Relaxed point defects in InAsCdTe (Pmn21)

Each is one defect in a periodic cell, named by the atoms that it adds and removes. Nearby atoms may have rearranged, and its site needn't be the most stable one. Unless it was free, the lattice is the bulk crystal's, which may come from another functional.

One Te vacancy (As12Cd12In12Te11, charge +2), relaxed in r2SCAN+rVV10:
47
Lattice="0 8.9855 -6.2998 0 8.9855 6.2998 13.2014 0 0" pbc="T T T"
As 4.45 10.037 -4.597
As 8.752 10.039 -4.598
As 0.002 9.977 -4.54
In 2.264 9.89 -3.184
In 10.938 9.89 -3.187
In 6.603 9.909 -3.088
Cd 2.193 5.82 -3.004
Cd 6.599 5.801 -2.991
Cd 11.002 5.821 -3.006
Te 6.604 3.34 -1.589
Te 2.249 3.356 -1.588
Te 10.961 3.359 -1.587
Te 2.181 12.261 -1.586
Te 6.612 12.339 -1.616
Te 11.045 12.263 -1.593
As 2.233 7.908 -1.441
As 6.601 7.889 -1.436
As 10.968 7.911 -1.444
In 13.199 8.432 -0.228
Cd 0.004 2.729 -0.113
In 4.425 8.097 0.029
In 8.775 8.097 0.028
In 0.001 16.979 0.035
In 4.429 17.034 0.009
In 8.761 17.034 0.012
Cd 4.438 3.147 0.186
Cd 8.77 3.151 0.186
Cd 0.009 12.168 0.212
Cd 4.428 12.202 0.155
Cd 8.801 12.199 0.15
Te 4.346 5.659 1.512
Te 8.858 5.66 1.515
Te 13.199 14.621 1.567
Te 4.394 14.655 1.561
Te 8.802 14.653 1.558
As 4.446 10.096 1.693
As 8.774 10.096 1.692
As 0.006 10.056 1.767
In 2.272 9.95 3.127
In 10.944 9.95 3.132
Cd 6.601 5.801 3.246
In 6.61 9.928 3.188
Cd 2.595 5.792 3.639
Cd 10.603 5.799 3.649
As 6.598 7.886 4.818
As 2.195 7.995 4.874
As 11.001 7.999 4.884

One As vacancy (As11Cd12In12Te12, charge +3), relaxed in r2SCAN+rVV10:
47
Lattice="0 8.9855 -6.2998 0 8.9855 6.2998 13.2014 0 0" pbc="T T T"
As 4.461 10.059 -4.658
As 8.754 10.065 -4.668
In 6.611 9.921 -3.137
Cd 2.298 5.786 -3.018
Cd 10.886 5.779 -3.022
Cd 6.589 5.785 -2.928
In 2.729 9.908 -2.782
In 10.479 9.908 -2.786
Te 2.312 3.3 -1.62
Te 6.595 3.306 -1.595
Te 10.887 3.294 -1.625
Te 2.158 12.35 -1.597
Te 6.601 12.292 -1.593
Te 11.038 12.343 -1.581
As 6.602 7.917 -1.464
As 2.193 7.828 -1.391
As 11.001 7.822 -1.396
In 0.001 16.531 -0.411
Cd 13.197 3.846 -0.307
In 4.449 8.031 0.04
In 8.752 8.029 0.045
In 13.194 8.133 0.042
In 4.463 16.963 0.054
In 8.736 16.964 0.053
Cd 4.456 3.239 0.204
Cd 8.737 3.25 0.193
Cd 8.786 12.146 0.163
Cd 0.005 12.173 0.223
Cd 4.404 12.15 0.15
Te 4.449 14.6 1.548
Te 8.732 14.602 1.549
Te 4.473 5.665 1.567
Te 8.731 5.664 1.575
Te -0.001 5.764 1.648
Te 13.195 14.648 1.637
As 8.791 10.047 1.694
As 0 10.086 1.738
As 4.411 10.054 1.686
In 2.22 9.911 3.105
In 6.598 9.93 3.145
In 10.983 9.9 3.109
Cd 2.312 5.831 3.277
Cd 10.895 5.814 3.285
Cd 6.599 5.797 3.405
As 2.301 7.94 4.831
As 6.599 7.944 4.844
As 10.899 7.93 4.832

One As vacancy (As11Cd12In12Te12, charge -3), relaxed in r2SCAN+rVV10:
47
Lattice="0 8.9855 -6.2998 0 8.9855 6.2998 13.2014 0 0" pbc="T T T"
In 13.184 8.238 -5.643
As 4.429 10.049 -4.62
As 8.778 10.042 -4.616
In 1.864 10.02 -3.772
In 11.344 9.972 -3.771
In 6.604 9.927 -3.173
Cd 6.608 5.886 -3.016
Cd 2.115 5.741 -2.848
Cd 11.114 5.721 -2.838
Te 6.611 3.352 -1.662
As 2.128 8.104 -1.69
As 11.067 8.079 -1.672
Te 2.233 12.231 -1.654
Te 10.968 12.211 -1.679
Te 6.608 12.34 -1.583
Te 11.191 3.249 -1.372
Te 2.018 3.272 -1.388
As 6.595 7.966 -1.417
In 0.003 8.046 -0.091
In 4.271 8.119 -0.101
In 8.917 8.108 -0.097
In 4.359 17.073 -0.055
In 8.825 17.065 -0.057
Cd 4.407 3.162 0.123
Cd 8.801 3.158 0.138
Cd 13.191 12.056 0.061
Cd 4.36 12.208 0.187
Cd 8.86 12.212 0.186
Cd 0.009 2.777 1.026
Te 4.295 5.705 1.507
Te 8.866 5.701 1.517
Te 13.186 5.668 1.533
Te 0.009 14.439 1.571
Te 4.346 14.682 1.599
Te 8.872 14.677 1.608
As 13.2 10 1.689
As 4.347 10.058 1.712
As 8.857 10.058 1.707
In 6.604 9.887 3.105
Cd 6.575 5.805 3.189
In 2.154 9.919 3.249
In 11.045 9.906 3.249
Cd 2.121 5.827 3.434
Cd 11.05 5.818 3.425
As 6.589 7.871 4.806
As 2.045 7.94 4.983
As 11.139 7.922 4.975

One As vacancy (As11Cd12In12Te12, charge +2, atomic moments summing to 0.4 μB), relaxed in r2SCAN+rVV10:
47
Lattice="0 8.9855 -6.2998 0 8.9855 6.2998 13.2014 0 0" pbc="T T T"
As 4.453 10.022 -4.695
As 8.692 10.057 -4.672
Cd 10.936 5.761 -3.05
In 6.558 9.893 -3.113
Cd 2.216 5.703 -3.03
Cd 6.555 5.771 -2.991
In 2.53 9.796 -3.005
In 10.484 9.905 -2.845
Te 2.151 12.237 -1.664
Te 2.316 3.244 -1.598
Te 6.609 3.309 -1.603
Te 10.883 3.292 -1.622
Te 6.605 12.288 -1.595
Te 11.036 12.327 -1.598
As 6.586 7.874 -1.46
As 2.166 7.787 -1.434
As 10.993 7.823 -1.428
Cd 13.197 3.798 -0.284
In 4.464 16.972 -0.055
In 4.408 8.044 0.01
In 8.756 8.027 0.034
In 13.184 8.142 0.023
In 8.826 17 -0.022
Cd 4.378 12.149 0.12
In 0.126 17.137 0.148
Cd 4.476 3.242 0.218
Cd 8.747 3.267 0.223
Cd 0.022 12.166 0.19
Cd 8.802 12.165 0.178
Te 4.393 14.615 1.513
Te 8.743 14.642 1.533
Te 4.415 5.678 1.579
Te 8.821 5.686 1.619
Te 13.19 5.765 1.629
Te 13.185 14.646 1.568
As 8.818 10.045 1.693
As 0.003 10.088 1.739
As 4.4 10.057 1.675
In 2.224 9.842 3.125
In 6.606 9.914 3.125
In 10.999 9.854 3.156
Cd 2.239 5.772 3.342
Cd 6.603 5.783 3.348
Cd 10.983 5.881 3.402
As 6.651 7.92 4.814
As 2.236 7.891 4.86
As 11.097 7.969 4.961

One As vacancy (As11Cd12In12Te12, charge -2, atomic moments summing to 0.6 μB), relaxed in r2SCAN+rVV10:
47
Lattice="0 8.9855 -6.2998 0 8.9855 6.2998 13.2014 0 0" pbc="T T T"
As 4.4 9.999 -4.627
As 8.755 10.098 -4.616
In 1.886 9.789 -3.66
In 11.194 10.246 -3.512
In 6.575 9.918 -3.175
Cd 6.574 5.86 -3.012
Cd 11.092 5.823 -2.902
Cd 2.099 5.628 -2.779
As 11.102 8.153 -1.677
Te 2.195 12.14 -1.719
Te 6.56 3.343 -1.645
As 2.166 7.974 -1.597
Te 6.602 12.344 -1.616
Te 10.956 12.383 -1.537
Te 11.121 3.329 -1.445
As 6.603 7.954 -1.434
Te 1.926 3.153 -1.299
In 0.011 8.042 -0.052
In 4.326 8.092 -0.053
In 8.916 8.145 -0.121
In 4.416 17.008 -0.049
In 8.876 17.093 -0.026
Cd 4.364 3.13 0.14
Cd 8.768 3.212 0.128
Cd 0.045 12.127 0.123
Cd 4.352 12.193 0.125
Cd 8.77 12.221 0.23
In 0.207 17.277 0.404
Cd 12.923 2.618 0.922
Te 13.184 5.571 1.479
Te 4.362 5.671 1.51
Te 8.911 5.748 1.502
Te 0.038 14.578 1.569
Te 4.309 14.626 1.613
Te 8.841 14.705 1.611
As 0.01 10.022 1.696
As 4.369 10.074 1.699
As 8.846 10.059 1.71
In 6.602 9.888 3.124
Cd 6.634 5.824 3.196
In 2.183 9.895 3.219
In 11.041 9.958 3.23
Cd 2.134 5.714 3.334
Cd 11.103 5.906 3.391
As 6.649 7.876 4.826
As 2.185 7.843 4.854
As 11.178 7.997 4.98

One As vacancy (As11Cd12In12Te12, charge -4, atomic moments summing to 0.5 μB), relaxed in r2SCAN+rVV10:
47
Lattice="0 8.9855 -6.2998 0 8.9855 6.2998 13.2014 0 0" pbc="T T T"
In 13.18 8.425 -5.839
As 4.295 10.021 -4.539
As 8.911 10.026 -4.531
In 1.648 10.014 -3.658
In 11.564 9.966 -3.658
In 6.602 9.915 -3.275
Cd 6.612 5.876 -2.977
Cd 2.109 5.793 -2.883
Cd 11.11 5.786 -2.871
Te 6.608 3.331 -1.616
As 2.135 8.084 -1.607
As 11.055 8.072 -1.586
Te 10.983 12.248 -1.634
Te 2.224 12.258 -1.61
Te 6.601 12.299 -1.578
Te 2.072 3.3 -1.477
Te 11.144 3.288 -1.465
As 6.596 7.989 -1.435
In 4.296 8.064 -0.079
In 8.89 8.063 -0.071
In 0.002 7.999 -0.03
In 4.342 17.096 -0.037
In 8.847 17.1 -0.031
Cd 13.194 12.148 0.136
Cd 4.379 3.097 0.16
Cd 8.833 3.095 0.162
Cd 4.363 12.206 0.199
Cd 8.852 12.213 0.181
Cd 0.019 2.688 0.78
Te 13.188 5.586 1.52
Te 4.352 5.655 1.531
Te 8.814 5.654 1.532
Te 0.003 14.595 1.533
Te 4.367 14.687 1.602
Te 8.853 14.683 1.603
As 4.372 10.041 1.699
As 13.199 10.02 1.682
As 8.826 10.054 1.691
In 6.602 9.892 3.12
In 2.172 9.909 3.212
In 11.023 9.91 3.206
Cd 6.582 5.792 3.283
Cd 2.137 5.797 3.385
Cd 11.032 5.798 3.377
As 6.594 7.901 4.846
As 2.086 7.915 4.912
As 11.095 7.912 4.9

One Cd vacancy (As12Cd11In12Te12, charge -2), relaxed in r2SCAN+rVV10:
47
Lattice="0 8.9855 -6.2998 0 8.9855 6.2998 13.2014 0 0" pbc="T T T"
As 0.002 10.354 -4.765
As 4.356 10.054 -4.595
As 8.842 10.052 -4.59
In 2.065 9.887 -3.2
In 6.597 9.904 -3.196
In 11.14 9.89 -3.201
Cd 6.599 5.799 -2.959
Cd 2.175 5.667 -2.886
Cd 11.013 5.672 -2.877
Te 6.597 3.315 -1.55
Te 2.202 12.308 -1.604
Te 6.601 12.3 -1.596
Te 11 12.313 -1.607
As 2.163 7.898 -1.467
As 11.031 7.902 -1.464
Te 1.951 3.285 -1.419
Te 11.244 3.289 -1.414
As 6.596 7.936 -1.44
In 4.357 8.049 -0.008
In 8.835 8.055 -0.007
In 4.357 17.042 -0.01
In 8.838 17.044 -0.007
Cd 4.279 3.174 0.108
Cd 8.913 3.164 0.108
In 13.199 7.953 0.095
In 13.197 17.16 0.085
Cd -0.001 12.179 0.18
Cd 4.385 12.168 0.179
Cd 8.819 12.167 0.177
Te 13.193 5.454 1.398
Te 4.371 5.659 1.569
Te 8.822 5.659 1.56
Te 4.374 14.648 1.59
Te 8.819 14.646 1.587
Te 13.192 14.682 1.568
As -0.001 10.042 1.699
As 4.38 10.049 1.714
As 8.819 10.052 1.717
In 6.598 9.922 3.15
In 2.18 10.021 3.218
In 11.019 10.024 3.222
Cd 2.05 5.825 3.257
Cd 6.6 5.81 3.303
Cd 11.135 5.829 3.254
As 2.157 7.919 4.831
As 11.037 7.92 4.831
As 6.598 7.914 4.861

One Cd vacancy (As12Cd11In12Te12, charge -1, atomic moments summing to 0.6 μB), relaxed in r2SCAN+rVV10:
47
Lattice="0 8.9855 -6.2998 0 8.9855 6.2998 13.2014 0 0" pbc="T T T"
As 0.014 10.344 -4.768
As 4.36 10.036 -4.593
As 8.849 10.045 -4.601
In 2.073 9.892 -3.195
In 6.603 9.91 -3.192
In 11.132 9.914 -3.2
Cd 6.598 5.8 -2.952
Cd 2.147 5.69 -2.885
Cd 11.021 5.684 -2.889
Te 2.209 12.312 -1.608
Te 6.602 12.304 -1.599
Te 10.997 12.32 -1.608
Te 6.591 3.317 -1.539
As 2.16 7.905 -1.455
As 11.033 7.911 -1.475
Te 1.922 3.285 -1.413
Te 11.268 3.296 -1.425
As 6.596 7.941 -1.438
In 4.361 8.059 -0.003
In 8.838 8.069 -0.011
In 4.357 17.022 -0.005
In 8.84 17.026 -0.006
Cd 4.276 3.168 0.141
Cd 8.912 3.176 0.13
In 13.189 7.956 0.092
In 0.004 17.157 0.067
Cd 0 12.181 0.172
Cd 4.389 12.175 0.179
Cd 8.814 12.166 0.179
Te 13.196 5.437 1.372
Te 4.365 5.663 1.559
Te 8.827 5.67 1.554
Te 4.362 14.635 1.613
Te 8.816 14.637 1.597
Te 13.188 14.686 1.557
As -0.001 10.044 1.69
As 4.381 10.061 1.722
As 8.819 10.058 1.726
Cd 11.145 5.829 3.247
In 6.597 9.919 3.162
In 2.172 10.002 3.212
In 11.03 10.006 3.214
Cd 2.047 5.815 3.251
Cd 6.6 5.807 3.301
As 2.163 7.907 4.824
As 11.036 7.915 4.831
As 6.597 7.904 4.865

One In vacancy (As12Cd12In11Te12, charge -3), relaxed in r2SCAN+rVV10:
47
Lattice="0 8.9855 -6.2998 0 8.9855 6.2998 13.2014 0 0" pbc="T T T"
As 0.001 10.044 -4.6
As 4.37 10.048 -4.594
As 8.833 10.053 -4.599
In 6.603 9.891 -3.176
In 2.178 9.803 -3.067
In 11.022 9.808 -3.072
Cd 6.597 5.827 -2.983
Cd 2.173 5.968 -2.887
Cd 11.029 5.97 -2.868
Te 6.602 3.311 -1.586
Te 11.052 3.349 -1.594
Te 2.159 3.352 -1.599
Te 2.164 12.314 -1.596
Te 6.603 12.302 -1.579
Te 11.042 12.315 -1.596
As 6.597 7.929 -1.43
As 1.912 7.965 -1.246
As 11.283 7.979 -1.243
In 4.271 8.059 -0.119
In 8.924 8.059 -0.118
In 4.369 17.039 -0.015
In 8.829 17.039 -0.014
In 13.198 17.014 0.008
Cd 4.351 3.194 0.17
Cd 8.854 3.2 0.165
Cd 4.355 12.131 0.177
Cd 8.852 12.142 0.179
Cd 0.007 3.293 0.33
Cd 0.003 12.004 0.303
Te 0.007 5.861 1.394
As 13.2 9.691 1.481
Te 4.381 5.68 1.561
Te 8.821 5.683 1.564
Te 4.365 14.645 1.571
Te 13.197 14.601 1.562
Te 8.837 14.651 1.581
As 4.363 10.004 1.702
As 8.842 10.011 1.697
In 6.604 9.91 3.091
In 2.048 9.959 3.083
In 11.151 9.956 3.085
Cd 2.059 5.79 3.266
Cd 6.599 5.804 3.303
Cd 11.15 5.787 3.259
As 2.188 7.928 4.813
As 6.6 7.928 4.845
As 11.009 7.927 4.809

One In vacancy (As12Cd12In11Te12, charge -2, atomic moments summing to 0.6 μB), relaxed in r2SCAN+rVV10:
47
Lattice="0 8.9855 -6.2998 0 8.9855 6.2998 13.2014 0 0" pbc="T T T"
As 0.022 10.035 -4.587
As 8.853 10.043 -4.584
As 4.374 10.051 -4.598
In 6.61 9.907 -3.176
In 2.201 9.817 -3.054
In 11.055 9.875 -3.059
Cd 6.599 5.814 -2.984
Cd 11.089 5.907 -2.83
Cd 2.176 5.956 -2.826
Te 2.138 3.295 -1.638
Te 6.603 3.31 -1.579
Te 11.067 3.296 -1.598
Te 2.169 12.33 -1.611
Te 6.602 12.308 -1.566
Te 11.028 12.353 -1.594
As 6.6 7.928 -1.45
As 1.93 7.992 -1.217
As 11.21 7.997 -1.243
In 4.299 8.048 -0.116
In 8.87 8.064 -0.067
In 4.366 17.034 -0.01
In 8.832 17.036 -0.009
In 13.193 17.024 0.004
Cd 4.339 3.181 0.146
Cd 8.857 3.185 0.164
Cd 4.35 12.165 0.183
Cd 8.844 12.181 0.195
Cd 0.021 3.272 0.33
Cd 0.002 12.071 0.26
Te 13.194 5.859 1.34
Te 4.375 5.667 1.542
As 13.173 9.766 1.46
Te 8.807 5.672 1.556
Te 0.023 14.624 1.583
Te 4.351 14.658 1.597
Te 8.874 14.673 1.626
As 4.385 10.011 1.676
As 8.806 10.037 1.699
In 2.102 9.885 3.049
In 6.592 9.907 3.123
In 11.094 9.906 3.072
Cd 2.05 5.785 3.223
Cd 11.151 5.795 3.216
Cd 6.587 5.793 3.302
As 2.177 7.896 4.805
As 11.01 7.901 4.807
As 6.596 7.91 4.853

One interstitial Te atom (As12Cd12In12Te13, charge -2), relaxed in r2SCAN+rVV10:
49
Lattice="0 8.9855 -6.2998 0 8.9855 6.2998 13.2014 0 0" pbc="T T T"
As 8.837 10.065 -4.596
As 4.461 10.186 -4.598
As 0.106 10.296 -4.43
In 11.033 9.909 -3.168
In 6.625 9.881 -3.137
In 2.326 10.057 -3.066
Cd 2.281 5.701 -2.933
Cd 11.059 5.721 -2.891
Cd 6.649 5.684 -2.849
Te 6.608 3.029 -1.928
Te 11.134 3.151 -1.737
Te 6.45 12.335 -1.633
As 2.208 7.926 -1.545
As 11.069 7.917 -1.474
Te 11.011 12.262 -1.505
Te 2.492 3.329 -1.432
As 6.612 7.894 -1.433
Te 2.185 12.399 -1.44
Cd 8.904 2.975 -0.099
In 8.858 8.306 -0.087
Cd 0.102 3.184 0.035
In 4.341 8.017 -0.027
In 0.069 8.08 0.002
Cd 8.648 12.568 0.029
In 8.917 17.079 -0.019
In 4.504 17.171 -0.004
Cd 13.178 12.098 0.297
Cd 4.427 12.246 0.317
Cd 4.938 3.46 0.429
In 0.168 17.186 0.364
Te 7.342 4.988 0.845
As 8.809 10.447 1.448
Te 13.106 5.634 1.477
As 4.339 10.009 1.638
Te 0.069 14.619 1.649
Te 4.486 14.77 1.593
Te 8.837 14.8 1.652
Te 3.978 5.873 1.775
As 0.011 9.983 1.794
Te 9.371 7.084 2.377
In 6.683 9.742 2.819
In 10.855 9.534 2.963
In 2.238 9.965 3.249
Cd 6.441 5.844 3.333
Cd 1.835 5.922 3.527
Cd 11.418 5.787 3.728
As 6.67 7.969 4.817
As 2.205 8.018 5.014
As 11.295 8.019 5.145

One interstitial Te atom (As12Cd12In12Te13, charge -1, atomic moments summing to 0.6 μB), loosely relaxed in r2SCAN+rVV10:
49
Lattice="0 8.9855 -6.2998 0 8.9855 6.2998 13.2014 0 0" pbc="T T T"
As 8.848 10.017 -4.583
As 4.443 10.201 -4.584
As 0.09 10.224 -4.471
In 11.044 9.881 -3.158
In 6.622 9.916 -3.149
In 2.294 10.041 -3.07
Cd 2.234 5.75 -2.962
Cd 6.627 5.74 -2.873
Cd 11.045 5.775 -2.905
Te 6.652 3.113 -1.809
Te 11.175 3.215 -1.715
Te 6.554 12.325 -1.592
Te 2.424 3.34 -1.504
As 2.218 7.935 -1.52
Te 11.044 12.238 -1.512
Te 2.215 12.391 -1.463
As 6.635 7.936 -1.441
As 11.061 7.922 -1.429
Cd 9.021 2.936 -0.024
In 0.074 8.097 0.008
In 4.381 8.068 -0.041
In 8.858 8.311 -0.036
In 8.861 17.059 -0.03
In 4.455 17.17 0.042
Cd 0.124 3.184 0.091
Cd 8.754 12.505 0.107
In 0.132 17.172 0.234
Cd 4.764 3.413 0.302
Cd 0.018 12.131 0.286
Cd 4.455 12.25 0.284
Te 7.543 5.051 0.788
Te 13.133 5.65 1.483
As 8.781 10.395 1.572
Te 0.03 14.658 1.608
Te 4.46 14.755 1.601
Te 4.066 5.828 1.68
As 4.355 10.039 1.657
Te 8.827 14.791 1.654
As 0.008 10.01 1.778
Te 9.208 6.959 2.425
In 10.891 9.694 3.047
In 6.622 9.766 2.959
In 2.227 9.952 3.22
Cd 6.4 5.789 3.349
Cd 1.928 5.883 3.465
Cd 11.368 5.74 3.647
As 6.599 7.929 4.859
As 2.219 7.991 4.959
As 11.205 7.983 5.053

One interstitial As atom (As13Cd12In12Te12, charge +1), loosely relaxed in r2SCAN+rVV10:
49
Lattice="0 8.9855 -6.2998 0 8.9855 6.2998 13.2014 0 0" pbc="T T T"
As 4.341 9.975 -4.571
As 8.68 10.232 -4.52
As 12.987 10.346 -4.439
In 2.101 9.79 -3.19
In 6.509 9.948 -3.063
Cd 10.86 5.947 -2.952
In 10.797 10.041 -3.013
Cd 6.547 5.808 -2.888
Cd 2.26 5.686 -2.809
Te 6.668 3.321 -1.556
Te 10.979 3.479 -1.581
Te 2.161 12.166 -1.584
Te 6.515 12.362 -1.567
Te 2.166 3.22 -1.447
As 2.161 7.874 -1.405
As 6.57 7.939 -1.399
As 10.962 8.009 -1.39
Te 10.983 12.408 -1.435
In 0.765 16.294 -0.176
In 4.367 8.09 0.044
In 13.175 8.149 0.032
Cd 4.47 3.039 0.142
In 8.763 8.095 0.055
In 4.581 16.946 0.087
Cd 4.355 12.12 0.211
Cd 8.695 12.298 0.194
In 8.727 17.193 0.153
Cd 8.845 3.37 0.255
Cd 13.131 3.523 0.3
Cd 0.012 12.101 0.254
Te 4.646 5.579 1.38
Te 4.371 14.577 1.631
Te 8.715 14.758 1.591
Te 8.969 5.793 1.723
Te 0.063 5.876 1.732
As 8.681 10.152 1.66
Te 0.007 14.521 1.745
As 4.324 10.049 1.775
As 13.132 10.045 1.825
Cd 2.497 5.432 3.091
In 10.82 10.048 3.138
In 6.55 9.941 3.179
Cd 6.66 5.827 3.336
In 2.132 9.821 3.26
Cd 11.14 5.931 3.571
As 2.748 7.588 4.548
As 6.693 7.936 4.857
As 10.914 8.16 5.005
As 12.788 9.538 5.858

One interstitial As atom (As13Cd12In12Te12, charge -1), relaxed in r2SCAN+rVV10:
49
Lattice="0 8.9855 -6.2998 0 8.9855 6.2998 13.2014 0 0" pbc="T T T"
As 0.056 10.034 -4.57
As 4.398 9.953 -4.563
As 8.833 9.999 -4.597
In 11.039 9.835 -3.178
In 6.625 9.903 -3.168
Cd 10.978 5.576 -3.103
In 2.223 9.851 -3.101
Cd 2.344 5.696 -2.923
Cd 6.678 5.832 -2.947
Te 6.415 12.413 -1.822
Te 11.057 3.115 -1.643
As 11.148 7.737 -1.61
Te 10.925 12.184 -1.576
Te 2.153 12.272 -1.594
Te 2.233 3.25 -1.52
As 2.28 7.835 -1.443
As 6.702 7.958 -1.422
Te 6.388 3.535 -1.289
In 9.02 7.868 -0.109
Cd 8.519 12.122 -0.069
Cd 8.809 3.008 0.043
In 0.057 7.933 -0.029
In 4.478 8.035 0
In 4.501 17.006 -0.045
In 8.837 17.045 -0.039
Cd 13.136 12.1 0.139
Cd 4.389 12.175 0.141
Cd 13.168 3.152 0.17
In 0.111 16.912 0.189
Cd 4.259 3.218 0.465
Te 8.886 5.412 1.469
Te 4.484 14.629 1.549
Te 8.765 14.665 1.454
Te 13.184 5.605 1.6
As 0.105 9.967 1.629
Te 0.133 14.484 1.647
Te 4.353 5.756 1.672
As 4.326 10.058 1.66
As 9.012 8.797 2.262
As 8.614 11.212 2.289
Cd 6.734 6.004 3.189
In 11.287 9.571 3.198
In 2.213 9.865 3.184
In 6.404 10.297 3.207
Cd 10.95 5.723 3.37
Cd 2.137 5.806 3.4
As 6.652 8.097 4.749
As 2.226 7.899 4.92
As 11.17 7.719 5.051

One interstitial As atom (As13Cd12In12Te12, charge -3), loosely relaxed in r2SCAN+rVV10:
49
Lattice="0 8.9855 -6.2998 0 8.9855 6.2998 13.2014 0 0" pbc="T T T"
As 0.167 10.111 -4.48
As 8.652 10.091 -4.489
As 4.403 10.081 -4.45
Cd 11 6.345 -3.155
In 11.008 10.017 -3.244
In 6.587 9.962 -2.953
Cd 2.132 5.833 -2.881
Cd 6.68 5.841 -2.887
In 2.224 9.963 -2.943
Te 10.978 3.881 -2.117
Te 6.577 3.318 -1.56
Te 2.222 3.32 -1.538
Te 11.007 12.253 -1.505
As 11 8.172 -1.368
Te 2.169 12.373 -1.373
Te 6.655 12.364 -1.374
As 2.236 7.918 -1.308
As 6.566 7.92 -1.312
As 11.009 1.143 -0.365
Cd 9.051 3.054 -0.117
Cd 12.93 3.062 -0.13
In 9.083 17.171 -0.138
In 12.953 17.192 -0.129
In 8.806 8.082 0.085
In 13.196 8.092 0.085
In 4.395 17.111 0.065
In 4.401 7.977 0.159
Cd 4.412 3.194 0.288
Cd 4.414 12.278 0.306
Cd 8.92 12.22 0.402
Cd 13.106 12.237 0.394
Te 0.156 5.527 1.363
Te 8.606 5.524 1.368
Te 0.068 14.843 1.518
Te 8.736 14.837 1.506
As 4.407 10.079 1.719
Te 4.401 14.745 1.701
Te 4.395 5.635 1.784
As 8.872 10.028 1.843
As 13.145 10.043 1.838
Cd 10.978 5.294 2.792
In 2.218 9.934 3.172
In 6.595 9.914 3.173
Cd 2.06 5.832 3.448
In 11.014 9.52 3.387
Cd 6.71 5.837 3.469
As 11.024 7.116 4.545
As 2.147 7.993 4.923
As 6.661 7.994 4.944

One interstitial As atom (As13Cd12In12Te12, charge +2, atomic moments summing to 0.5 μB), loosely relaxed in r2SCAN+rVV10:
49
Lattice="0 8.9855 -6.2998 0 8.9855 6.2998 13.2014 0 0" pbc="T T T"
As 4.407 10.056 -4.588
As 8.763 10.073 -4.612
As 0 10.047 -4.523
Cd 2.237 6.069 -3.097
In 6.604 9.922 -3.111
In 10.849 9.937 -3.069
Cd 10.949 5.802 -2.955
In 2.254 9.971 -3.042
Cd 6.649 5.803 -2.927
Te 2.2 3.442 -1.677
Te 6.595 3.327 -1.577
Te 10.96 3.329 -1.581
Te 6.631 12.308 -1.581
Te 11.011 12.315 -1.564
Te 2.22 12.363 -1.518
As 6.638 7.92 -1.436
As 10.994 7.908 -1.443
As 2.225 7.968 -1.367
As 1.774 1.131 -0.176
In 4.466 8.052 0.018
In 8.808 8.068 0.042
In 13.18 8.09 -0.012
In 13.029 16.885 0.045
In 4.501 16.984 0.048
In 8.769 17.025 0.057
Cd 4.429 3.222 0.191
Cd 8.772 3.209 0.188
Cd 13.05 3.324 0.233
Cd 13.199 12.138 0.182
Cd 4.46 12.166 0.181
Cd 8.8 12.161 0.198
Te 4.423 5.683 1.585
Te 8.788 5.669 1.555
Te 13.149 5.746 1.611
Te 4.457 14.621 1.594
Te 8.796 14.636 1.566
Te 13.182 14.585 1.627
As 13.177 10.047 1.718
As 4.49 10.052 1.697
As 8.824 10.061 1.725
In 2.242 9.91 2.999
Cd 2.196 5.724 3.24
In 6.65 9.924 3.198
In 10.998 9.929 3.188
Cd 6.627 5.781 3.344
Cd 10.926 5.785 3.351
As 6.63 7.901 4.841
As 10.92 7.911 4.845
As 2.22 7.909 4.874

One interstitial As atom (As13Cd12In12Te12, charge -2, atomic moments summing to 0.6 μB), loosely relaxed in r2SCAN+rVV10:
49
Lattice="0 8.9855 -6.2998 0 8.9855 6.2998 13.2014 0 0" pbc="T T T"
As 0.118 10.12 -4.51
As 4.405 10.087 -4.458
As 8.706 10.108 -4.515
In 11.012 10.025 -3.195
Cd 11.005 6.346 -3.093
In 2.21 9.968 -2.977
In 6.607 9.967 -2.985
Cd 2.152 5.805 -2.892
Cd 6.664 5.815 -2.897
Te 10.965 3.871 -2.004
Te 6.572 3.313 -1.553
Te 2.218 3.314 -1.531
Te 11.011 12.283 -1.507
As 2.238 7.913 -1.353
As 6.557 7.916 -1.355
Te 2.166 12.363 -1.396
Te 6.661 12.358 -1.402
As 10.998 8.188 -1.334
As 11.012 1.154 -0.59
Cd 9.001 3.093 -0.066
Cd 12.966 3.098 -0.082
In 8.991 17.169 -0.099
In 13.046 17.179 -0.09
In 4.395 8.008 0.127
In 0.025 8.093 0.06
In 8.768 8.089 0.06
In 4.4 17.103 0.084
Cd 4.408 3.193 0.278
Cd 4.417 12.263 0.283
Cd 8.906 12.218 0.381
Cd 13.12 12.225 0.377
Te 0.127 5.569 1.415
Te 8.633 5.571 1.42
Te 0.045 14.804 1.565
Te 8.764 14.806 1.556
Te 4.393 5.649 1.735
As 4.409 10.081 1.722
Te 4.403 14.724 1.682
As 8.853 10.022 1.82
As 13.168 10.028 1.817
Cd 10.978 5.37 2.87
In 2.222 9.933 3.184
In 6.595 9.915 3.181
In 11.015 9.409 3.252
Cd 2.102 5.821 3.436
Cd 6.668 5.83 3.45
As 11.022 7.141 4.736
As 2.179 7.976 4.917
As 6.635 7.978 4.933
